Relaxed surfaces of CaPd3Ti4O12 (Im-3)

Miller indices refer to the conventional cell with roughly a = 7.5 Å. A slab's termination, or an adsorbate's site, needn't be the most stable one. Unless it was free, the lattice is the bulk crystal's, which may come from another functional.

A (312) slab (6 Ca, 72 O, 18 Pd and 24 Ti atoms), relaxed in r2SCAN with the first 50 atoms held:
120
Lattice="6.49 0 0 2.1633 16.1889 0 0 0 27.8815" pbc="T T F"
O 4.44 5.769 11.644
O 6.376 2.325 11.747
Pd 2.163 4.047 11.695
Ti 5.408 4.047 11.695
Ti 3.245 12.142 11.695
Pd 6.49 12.142 11.695
O 6.99 9.336 11.875
O 2.277 0.829 12.233
O 4.44 8.435 12.211
O 8.153 13.207 12.212
O 3.827 3.067 12.36
Ti 3.245 6.938 12.697
Ca 6.49 6.938 12.697
Pd 4.327 15.033 12.697
Ti 7.572 15.033 12.697
O 2.663 10.809 13.034
O 4.827 0.669 13.182
O 2.05 5.442 13.183
O 4.213 13.047 13.161
O 5.99 4.54 13.519
O 6.604 11.551 13.647
Ti 3.245 1.735 13.698
Pd 6.49 1.735 13.698
Pd 4.327 9.829 13.698
Ti 7.572 9.829 13.698
O 2.05 8.107 13.75
O 2.663 15.118 13.878
O 1.663 2.8 14.215
O 4.44 6.61 14.236
O 6.604 14.216 14.214
O 5.99 8.849 14.363
Ti 1.082 4.625 14.7
Pd 4.327 4.625 14.7
Ca 2.163 12.72 14.7
Ti 5.408 12.72 14.7
O 2.663 0.402 15.037
O 4.213 2.64 15.164
O 6.99 6.451 15.185
O 4.213 11.223 15.186
O 1.663 10.322 15.521
O 6.604 1.144 15.649
Pd 2.163 7.516 15.701
Ti 5.408 7.516 15.701
Ti 3.245 15.611 15.701
Pd 6.49 15.611 15.701
O 4.213 13.889 15.753
O 2.663 4.711 15.881
O 6.604 3.809 16.217
O 3.827 8.582 16.218
O 6.604 12.392 16.239
O 1.89 3.343 7.744
O 1.967 12.548 8.125
O 6.414 5.489 8.407
Pd 6.512 3.479 8.635
Ca 4.133 11.463 8.863
O 6.77 15.113 8.938
Ti 2.932 3.838 9.022
O 2.712 5.749 9.002
O 6.168 10.201 8.982
O 6.473 1.565 9.172
Ti 7.412 11.584 9.207
Pd 4.443 6.656 9.53
Pd 1.99 14.262 9.475
O 2.312 0.022 9.65
O 3.833 8.939 9.626
O 4.769 3.561 9.679
Ti 0.968 6.177 9.675
O 6.122 12.737 9.763
Ti 5.335 14.628 9.867
O 6.127 7.519 10.087
O 3.691 13.371 10.151
O 2.282 2.649 10.293
O 2.336 11.047 10.31
Ti 0.978 1.034 10.534
Ca 4.353 1.196 10.582
Ti 5.419 9.258 10.57
Pd 2.141 9.086 10.703
O 8.449 15.725 11.019
O 6.985 4.999 11.061
O 2.031 7.18 11.195
O 4.819 11.072 11.196
O 5.981 14.95 11.574
O 8.171 14.706 16.357
Ca 2.128 2.231 16.573
Ti 5.358 2.481 16.703
Pd 6.528 10.458 16.659
Ti 3.14 10.439 16.77
O 6.386 8.456 17.073
O 4.237 0.866 17.155
O 4.908 6.17 17.18
O 2.65 12.223 17.208
Ti 3.246 5.202 17.529
O 3.899 16.163 17.568
O 4.212 3.523 17.727
O 2.451 6.886 17.808
O 4.873 10.475 17.762
Pd 4.291 13.279 17.75
Pd 6.581 5.232 17.866
Ti 7.625 13.336 18.016
O 6.712 2.051 18.159
O 2.442 9.492 18.279
O 5.918 14.367 18.309
O 1.801 4.317 18.622
Ti 7.438 8.195 18.601
Ti 5.601 16.178 18.556
Pd 0.084 0.118 18.738
Ca 4.437 8.251 18.692
O 2.057 14.393 19.042
O 6.549 6.694 19.18
O 7.24 11.968 19.281
Ti 5.47 11.084 19.434
O 2.665 1.593 19.624
Ti 1.155 2.763 19.556
O 6.534 9.311 19.642
O 4.301 12.511 19.608
O 4.884 0.346 19.792
Pd 2.595 11.072 19.825
Pd 4.523 2.223 20.268
O 4.184 10.067 20.329
O 6.377 2.808 20.758

A (301) slab (5 Ca, 60 O, 15 Pd and 20 Ti atoms), relaxed in r2SCAN with the first 32 atoms held:
100
Lattice="7.494 0 0 3.747 11.849 0 0 0 27.0183" pbc="T T F"
O 2.405 0.275 11.551
O 5.089 0.275 11.551
O 7.494 5.138 11.55
O 3.747 8.905 12.1
Ca 3.747 2.37 12.25
Pd 7.494 2.37 12.25
Ti 5.62 8.294 12.25
Ti 9.367 8.294 12.25
O 7.494 7.684 12.399
O 2.405 4.465 12.948
O 5.089 4.465 12.948
O 3.747 11.45 12.949
O 5.955 9.904 13.346
O 9.033 9.904 13.346
Ti 1.873 0 13.435
Ti 5.62 0 13.435
Pd 3.747 5.925 13.435
Pd 7.494 5.925 13.435
O 1.539 1.945 13.523
O 5.955 1.945 13.523
O 3.747 0.399 13.92
O 2.405 7.384 13.921
O 5.089 7.384 13.921
O 7.494 4.165 14.47
Ti 1.873 3.555 14.619
Ti 5.62 3.555 14.619
Ca 3.747 9.479 14.619
Pd 7.494 9.479 14.619
O 3.747 2.945 14.769
O 7.494 6.711 15.319
O 5.089 11.574 15.318
O 9.899 11.574 15.318
Ca 7.494 0.028 7.766
Pd 3.747 0.228 7.842
O 5.86 10.908 7.82
O 9.128 10.908 7.82
O 1.43 1.878 8.23
O 6.064 1.878 8.23
O 5.219 7.615 8.358
O 9.769 7.615 8.358
O 7.494 8.828 8.425
Pd 7.494 3.315 8.622
Pd 3.747 4.512 8.793
Ca 7.494 6.62 8.775
Ti 5.715 9.31 8.825
Ti 9.273 9.31 8.825
O 6.021 4.707 9.145
O 8.967 4.707 9.145
O 3.747 9.853 9.151
Pd 3.747 7.163 9.637
O 3.747 1.735 9.799
O 7.494 0.535 10.038
Ti 1.859 1.432 9.969
Ti 5.635 1.432 9.969
O 3.747 4.373 10.741
O 6.099 9.346 10.684
O 8.889 9.346 10.684
O 1.543 2.854 11.045
O 5.951 2.854 11.045
Ti 1.849 4.906 11.026
Ti 5.645 4.906 11.026
O 2.235 6.746 11.006
O 5.259 6.746 11.006
Pd 3.747 10.666 11.046
Pd 7.494 10.745 11.04
Ti 5.562 7.191 15.747
Ti 9.426 7.191 15.747
Pd 7.494 1.102 15.798
Pd 3.747 1.188 15.84
O 2.222 5.08 15.829
O 5.272 5.08 15.829
O 5.959 9.014 15.887
O 9.029 9.014 15.887
O 3.747 7.464 16.19
O 1.325 2.598 16.252
O 6.169 2.598 16.252
O 7.494 11.229 16.799
Ca 7.494 4.728 16.891
Pd 3.747 4.736 17.163
O 3.747 10.203 17.217
Ti 5.677 10.699 17.22
Ti 9.311 10.699 17.22
O 3.747 2.152 17.715
O 6.098 6.836 17.716
O 8.89 6.836 17.716
Ti 1.751 2.176 17.996
Ti 5.743 2.176 17.996
O 1.65 0.419 18.225
O 5.844 0.419 18.225
Pd 7.494 8.222 18.226
O 2.213 4.343 18.527
O 5.281 4.343 18.527
Pd 3.747 8.762 18.543
O 7.494 2.696 18.563
O 5.897 9.437 18.555
O 9.091 9.437 18.555
Ti 5.622 5.966 19.214
Ti 9.366 5.966 19.214
O 3.747 6.677 19.581
O 7.494 5.799 19.778

A (321) slab (6 Ca, 72 O, 18 Pd and 24 Ti atoms), relaxed in r2SCAN with the first 48 atoms held:
120
Lattice="6.49 0 0 -2.1633 16.1889 0 0 0 27.7553" pbc="T T F"
Pd 2.163 1.156 11.643
Ti 5.408 1.156 11.643
Ti 1.082 9.251 11.643
Ca 4.327 9.251 11.643
O 2.277 10.821 11.747
O 4.827 11.783 11.77
O 2.663 13.657 11.769
O 3.827 -0.001 11.896
O 4.44 2.775 12.234
O 2.05 4.344 12.338
Pd 2.163 6.36 12.644
Ti 5.408 6.36 12.644
Ti 1.082 14.454 12.644
Pd 4.327 14.454 12.644
O 2.277 8.375 12.95
O -0.114 9.945 13.055
O 0.5 12.72 13.392
O 5.99 0.937 13.519
O 2.05 1.899 13.541
O -0.5 15.252 13.519
Ca 0 3.469 13.646
Ti 3.245 3.469 13.646
Ti -1.082 11.563 13.646
Pd 2.163 11.563 13.646
O 4.44 5.039 13.75
O 0.5 6.001 13.773
O 4.827 7.875 13.772
O 3.827 10.407 13.899
O 4.44 13.182 14.237
O 2.05 14.752 14.341
Ti 1.082 0.578 14.647
Pd 4.327 0.578 14.647
Pd 0 8.673 14.647
Ti 3.245 8.673 14.647
O 4.44 2.594 14.953
O 2.05 4.164 15.057
O 2.663 6.939 15.395
O 1.663 9.47 15.522
O -0.5 11.344 15.521
O 2.05 12.306 15.544
Ti 1.082 5.782 15.649
Pd 4.327 5.782 15.649
Ca 0 13.876 15.649
Ti 3.245 13.876 15.649
O 2.663 0.219 15.776
O 0.5 2.093 15.775
O -2.05 15.446 15.753
O -0.5 4.625 15.902
O 4.095 3.211 7.49
O -0.157 5.738 7.479
O 1.801 1.983 7.574
O 0.114 10.269 7.627
Ca 1.953 4.424 7.766
Ti 5.262 4.448 8.162
O -2.072 15.78 8.329
Pd 1.972 10.626 8.38
Pd 0.088 1.554 8.569
Ti 3.139 1.869 8.764
Ti -1.102 9.807 8.785
O 0.157 3.55 9.009
O 3.947 5.403 9.037
O 4.65 8.026 9.059
O 3.856 10.803 9.228
Pd -0.147 6.883 9.352
O 1.669 12.329 9.508
O 2.429 0.294 9.641
O 4.168 13.556 9.607
O 4.882 1.26 9.651
O 1.534 5.824 9.685
O 2.602 3.289 9.825
Ca 2.204 15.001 9.75
Ti -1.23 15.092 9.755
Ti 3.099 7.002 9.866
O 2.236 8.542 10.213
O -0.201 10.072 10.365
Pd 0.005 12.104 10.571
Ti 3.336 12.205 10.576
Pd 4.261 4.071 10.66
Ti 1.02 4.076 10.765
O 0.209 14.109 10.815
O 4.194 15.761 11.107
O -0.194 7.631 11.336
O 0.501 2.341 11.397
O -0.535 4.858 11.475
O 3.808 6.737 11.519
O 0.15 7.372 16.189
O 4.226 9.046 16.236
Pd 2.094 2.814 16.647
Pd 4.351 11.01 16.614
Ti 1.006 10.994 16.691
Ti 5.514 2.763 16.949
O 4.483 13.014 16.935
O 2.026 14.641 16.969
O 4.208 6.688 17.445
O 3.79 3.487 17.468
Ti 3.308 0.146 17.564
O 1.711 5.605 17.735
O 2.698 10.722 17.679
O 0.484 12.561 17.737
O 4.968 1.003 17.757
Ca 2.107 8.149 17.797
O 0.224 9.69 17.762
Ti -1.026 8.216 17.877
O 1.946 1.332 18.023
O -0.128 3.435 18.294
Ti 3.554 5.149 18.261
Pd -1.832 16.162 18.293
O -0.187 15.037 18.452
Ti -1.223 13.335 18.628
Pd 2.1 13.456 18.574
Pd -0.046 5.344 18.76
O 0.055 7.315 18.955
O 4.302 9.066 19.035
O 3.832 14.418 19.111
Ti 3.337 10.658 19.438
O 4.59 5.206 19.645
O -1.405 11.825 19.684
Pd 0.464 10.771 19.909
O 2.109 12.099 20.024
O 2.002 9.61 20.075

A (510) slab (7 Ca, 84 O, 21 Pd and 28 Ti atoms), relaxed in r2SCAN with the first 60 atoms held:
140
Lattice="7.494 0 0 -3.747 19.106 0 0 0 26.6296" pbc="T T F"
O 3.747 4.841 11.315
O -1.539 11.604 11.299
O 1.539 11.604 11.299
O 0 0.959 11.623
O 2.405 2.506 11.732
O 5.089 2.506 11.732
Ti 1.873 4.409 11.771
Ti 5.62 4.409 11.771
O 1.342 6.312 11.811
O 6.152 6.312 11.811
Pd 0 13.962 11.771
Pd 3.747 13.962 11.771
O 3.747 7.859 11.919
O 0 3.977 12.227
O -1.539 16.321 12.243
O 1.539 16.321 12.243
Ti 1.873 8.083 12.506
Ti 5.62 8.083 12.506
Pd 0 17.636 12.506
Ca 3.747 17.636 12.506
O 3.747 12.19 12.785
O -1.539 18.952 12.769
O 1.539 18.952 12.769
O 0 8.307 13.093
Pd 0 2.205 13.241
Pd 3.747 2.205 13.241
O 2.405 9.855 13.202
O 5.089 9.855 13.202
Ti -1.873 11.758 13.241
Ti 1.873 11.758 13.241
O -1.342 13.66 13.28
O 1.342 13.66 13.28
O 3.747 15.208 13.389
O 2.208 4.563 13.713
O 5.286 4.563 13.713
O 0 11.325 13.697
Ca 0 5.879 13.976
Pd 3.747 5.879 13.976
Ti -1.873 15.432 13.976
Ti 1.873 15.432 13.976
O 2.208 7.195 14.239
O 5.286 7.195 14.239
O 0 0.432 14.255
O 0 15.656 14.563
Ti 1.873 0 14.711
Ti 5.62 0 14.711
O 2.405 1.903 14.75
O 5.089 1.903 14.75
Pd 0 9.553 14.711
Pd 3.747 9.553 14.711
O -2.405 17.203 14.671
O 2.405 17.203 14.671
O 0 3.45 14.858
O -2.208 11.911 15.182
O 2.208 11.911 15.182
O 0 18.674 15.166
Ti 1.873 3.674 15.445
Ti 5.62 3.674 15.445
Ca 0 13.227 15.445
Pd 3.747 13.227 15.445
O 0 5.07 7.479
O 3.747 5.18 8.103
Ti 1.712 5.281 8.289
Ti 5.782 5.281 8.289
O 0 9.093 8.258
O 2.26 10.746 8.838
O 5.234 10.746 8.838
O 1.481 6.922 8.923
O 6.013 6.922 8.923
Ti -1.739 9.058 8.934
Ti 1.739 9.058 8.934
O 0 12.424 8.93
O 3.747 8.431 9.125
O 1.517 1.602 9.335
O 5.977 1.602 9.335
Pd 0 2.856 9.455
Ca 3.747 2.757 9.713
O 1.59 4.213 9.737
O 5.904 4.213 9.737
Ti -1.705 12.506 9.683
Ti 1.705 12.506 9.683
O 0 16.399 9.756
O 3.747 12.753 9.998
Pd 3.747 6.666 10.179
Pd 0 6.606 10.337
O -1.453 14.214 10.337
O 1.453 14.214 10.337
O -2.319 17.961 10.294
O 2.319 17.961 10.294
Ti -1.743 16.265 10.412
Ti 1.743 16.265 10.412
O 3.747 0.594 10.459
O 3.747 15.68 10.642
Ti 1.875 0.622 10.832
Ti 5.619 0.622 10.832
O -1.515 9.023 10.777
O 1.515 9.023 10.777
Ca 3.747 10.38 10.94
Pd 0 10.32 11.023
O 0 7.791 15.749
O -2.18 14.506 15.717
O 2.18 14.506 15.717
O 3.747 3.768 16.092
Pd 3.747 17.025 16.128
O 1.403 5.459 16.182
O 6.091 5.459 16.182
O 2.409 9.259 16.214
O 5.085 9.259 16.214
O 0 10.857 16.273
Ti 1.816 7.279 16.386
Ti 5.678 7.279 16.386
O 1.536 0.32 16.526
O 5.958 0.32 16.526
Pd 0 17.018 16.648
Ca 3.747 1.378 16.748
O 3.747 6.995 16.764
Ti -1.897 10.878 16.886
Ti 1.897 10.878 16.886
Pd 0 1.501 16.976
Pd 0 4.403 17.206
O 1.446 2.959 17.258
O 6.048 2.959 17.258
O -2.072 16.77 17.33
O 2.072 16.77 17.33
Ti -2.005 14.988 17.51
Ti 2.005 14.988 17.51
O 3.747 10.978 17.617
O 0 15.221 17.595
Pd 3.747 5.051 17.712
O -1.649 12.987 17.977
O 1.649 12.987 17.977
O 1.555 7.646 18.146
O 5.939 7.646 18.146
Ca 3.747 8.711 18.334
Pd 3.747 12.852 18.259
O 3.747 14.845 18.423
Pd 0 8.905 18.468
O -1.392 10.387 18.673
O 1.392 10.387 18.673
Pd 0 11.877 18.66

A (411) slab (6 Ca, 72 O, 18 Pd and 24 Ti atoms), relaxed in r2SCAN with the first 50 atoms held:
120
Lattice="10.5981 0 0 -5.2991 11.241 0 0 0 25.6373" pbc="T T F"
O 2.51 9.415 10.839
O 9.037 2.722 11.023
O 6.248 3.365 11.042
Ti 2.65 4.371 11.043
Ti 7.949 4.371 11.043
O -0.949 5.378 11.044
Ca 0 9.992 11.043
Pd 5.299 9.992 11.043
O 6.86 6.021 11.062
O -2.51 10.569 11.247
O 4.35 5.155 11.674
O -1.561 8.073 11.787
O 4.687 1.118 11.879
Pd 2.65 1.249 11.926
Pd 7.949 1.249 11.926
Ti 0 6.869 11.926
Ti 5.299 6.869 11.926
O 0.613 1.38 11.972
O 1.561 5.666 12.064
O 6.248 8.584 12.177
O 2.51 3.17 12.605
Ca 0 3.747 12.809
Pd 5.299 3.747 12.809
O 3.738 7.718 12.79
O 0.949 8.361 12.808
Ti -2.65 9.367 12.809
Ti 2.65 9.367 12.809
O 4.35 10.374 12.81
O 1.561 11.017 12.828
O 8.088 4.324 13.013
O -0.949 10.151 13.441
O 9.037 1.828 13.554
O -0.613 6.114 13.646
Ti 0 0.624 13.692
Ti 5.299 0.624 13.692
Pd -2.65 6.245 13.692
Pd 2.65 6.245 13.692
O 5.912 6.376 13.739
O -3.738 10.662 13.831
O 6.248 2.339 13.944
O -2.789 8.166 14.371
O 3.738 1.473 14.556
O 0.949 2.116 14.575
Ti 2.65 3.122 14.575
Ti 7.949 3.122 14.575
O 4.35 4.129 14.576
O 1.561 4.772 14.595
Pd 0 8.743 14.575
Ca 5.299 8.743 14.575
O 2.789 9.32 14.78
Ca 10.498 0.049 7.611
O 0.226 6.58 7.715
O 8.19 0.573 7.785
O 2.177 0.552 8.006
O 4.034 9.319 8.013
O 1.145 9.569 8.276
Pd 8.101 2.513 8.376
O 6.541 7.086 8.41
O -0.139 2.134 8.487
O 6.098 2.595 8.497
Ti 0.029 8.131 8.489
Ti 5.305 8.326 8.891
O -1.688 8.89 8.912
Pd 1.875 2.316 9.025
Pd 0.56 5.089 9.006
Ti 2.582 10.506 8.968
O 7.943 4.319 9.179
Ca 5.645 4.892 9.195
O -4.256 9.786 9.33
Ti -2.407 10.671 9.253
O 4.467 0.268 9.377
O 2.475 5.606 9.513
O 9.63 0.035 9.894
O 3.669 3.042 9.863
Ti 5.412 1.834 9.992
Pd -2.726 7.449 10.006
Pd 2.508 7.509 10.139
O 4.508 7.261 10.175
O 0.517 7.754 10.221
O 6.908 0.595 10.263
Ti -0.301 1.698 10.3
O 1.002 3.601 10.277
O -0.975 3.895 15.225
O 3.75 6.792 15.277
Ti 5.32 5.581 15.429
O 4.674 11.084 15.397
Pd 2.658 11.177 15.439
O 5.938 0.095 15.47
O 6.818 4.336 15.572
Pd -2.646 11.178 15.559
Ti 0.01 5.605 15.722
O 0.955 7.339 15.653
O 7.796 1.832 16.061
Ti -2.488 7.997 16.183
Pd -0.041 2.557 16.362
O -1.008 9.167 16.358
Ca 5.478 2.635 16.468
O 6.47 7.056 16.479
Ti 2.45 8.054 16.489
O -3.706 9.76 16.533
O 2.986 3.045 16.632
O -1.582 6.363 16.584
O 4.366 8.939 17.14
Ti 0.307 10.592 17.127
O 0.83 5.08 17.17
Ti 5.047 10.62 17.166
O 3.715 0.381 17.3
Pd 2.774 4.948 17.342
O 4.805 4.999 17.259
Pd 8.042 4.688 17.484
O 1.527 9.311 17.459
O 0.859 1.097 17.561
Ti 2.512 1.644 17.65
Pd 4.804 7.033 17.566
Ti 8.06 1.749 17.911
O -1.16 3.055 17.931
O 2.821 6.866 17.922
O 6.268 0.748 18.053
O 9.179 0.219 18.252
O 6.996 3.241 18.261

A (210) slab (7 Ca, 84 O, 21 Pd and 28 Ti atoms), relaxed in r2SCAN with the first 56 atoms held:
140
Lattice="7.494 0 0 0 16.7571 0 0 0 27.9137" pbc="T T F"
O 1.539 7.178 11.724
O 5.955 7.178 11.724
O 0 1.977 11.812
O 1.342 4.339 12.025
O 6.152 4.339 12.025
O 3.747 10.954 12.112
Pd 0 0 12.324
Pd 3.747 0 12.324
Pd 0 8.379 12.324
Ca 3.747 8.379 12.324
O 3.747 5.803 12.537
O 1.342 12.418 12.624
O 6.152 12.418 12.624
O 0 14.781 12.836
O 1.539 9.579 12.925
O 5.955 9.579 12.925
Ti 1.873 5.865 13.162
Ti 5.62 5.865 13.162
Ti 1.873 14.244 13.162
Ti 5.62 14.244 13.162
O 2.208 2.151 13.4
O 5.286 2.151 13.4
O 3.747 13.706 13.488
O 2.405 16.069 13.701
O 5.089 16.069 13.701
O 0 5.926 13.787
Ca 0 3.351 14
Pd 3.747 3.351 14
Pd 0 11.73 14
Pd 3.747 11.73 14
O 0 0.776 14.213
O 2.405 7.391 14.299
O 5.089 7.391 14.299
O 3.747 9.753 14.512
O 2.208 4.552 14.6
O 5.286 4.552 14.6
Ti 1.873 0.838 14.838
Ti 5.62 0.838 14.838
Ti 1.873 9.216 14.838
Ti 5.62 9.216 14.838
O 1.539 13.881 15.076
O 5.955 13.881 15.076
O 0 8.679 15.164
O 1.342 11.042 15.377
O 6.152 11.042 15.377
O 3.747 0.899 15.463
Pd 0 6.703 15.676
Pd 3.747 6.703 15.676
Pd 0 15.081 15.676
Ca 3.747 15.081 15.676
O 3.747 12.506 15.889
O 1.342 2.364 15.975
O 6.152 2.364 15.975
O 0 4.726 16.188
O 1.539 16.282 16.276
O 5.955 16.282 16.276
O 0 4.098 7.386
O 3.747 3.574 7.703
Ti 1.786 4.035 8.078
Ti 5.708 4.035 8.078
O 1.519 0.311 8.507
O 5.975 0.311 8.507
O 2.057 5.642 8.788
O 5.437 5.642 8.788
Pd 0 1.552 8.886
Ca 3.747 1.598 9.01
O 0 7.494 9.024
O 1.553 2.858 9.433
O 5.941 2.858 9.433
O 3.747 15.889 9.362
Pd 0 9.405 9.644
Pd 3.747 10.383 9.553
O 2.071 9.116 9.696
O 5.423 9.116 9.696
Ti 1.789 7.247 9.863
Ti 5.705 7.247 9.863
O 2.381 11.814 9.957
O 5.113 11.814 9.957
Ti 1.965 16.121 9.98
Ti 5.529 16.121 9.98
O 3.747 7.168 10.14
Pd 0 5.258 10.283
O 0 15.813 10.404
Pd 3.747 13.227 10.532
Pd 3.747 5.214 10.578
O 0 11.062 10.816
Ca 0 13.483 10.753
O 2.436 0.802 11.019
O 5.058 0.802 11.019
O 3.747 3.204 11.001
O 2.169 14.417 11.146
O 5.325 14.417 11.146
Ti 1.879 2.669 11.602
Ti 5.615 2.669 11.602
Ti 1.826 11.003 11.623
Ti 5.668 11.003 11.623
O 2.254 8.861 16.647
O 5.24 8.861 16.647
Ti 1.818 12.613 16.59
Ti 5.676 12.613 16.59
Ti 1.886 4.181 16.735
Ti 5.608 4.181 16.735
O 2.414 6.02 16.991
O 5.08 6.02 16.991
O 0 12.564 17.082
O 3.747 3.523 17.178
Pd 0 1.738 17.32
Pd 3.747 10.039 17.282
Ca 0 9.954 17.394
O 0 7.488 17.547
O 2.352 14.164 17.622
O 5.142 14.164 17.622
O 2.268 11.281 17.891
O 5.226 11.281 17.891
Pd 3.747 1.519 17.967
Ti 1.709 16.034 18.143
Ti 5.785 16.034 18.143
O 1.646 1.069 18.406
O 5.848 1.069 18.406
O 3.747 16.325 18.377
O 1.461 4.01 18.455
O 6.033 4.01 18.455
Ti 1.89 7.617 18.455
Ti 5.604 7.617 18.455
O 3.747 7.544 18.74
O 0 15.428 18.851
Ca 3.747 5.209 19.021
Pd 3.747 13.574 18.957
Pd 0 5.177 19.111
O 1.479 9.246 19.272
O 6.015 9.246 19.272
O 1.546 6.332 19.647
O 5.948 6.332 19.647
Pd 0 13.294 19.714
Ti 2.028 10.99 19.751
Ti 5.466 10.99 19.751
O 0 11.351 20.039
O 2.05 12.922 19.994
O 5.444 12.922 19.994
O 3.747 10.73 20.391
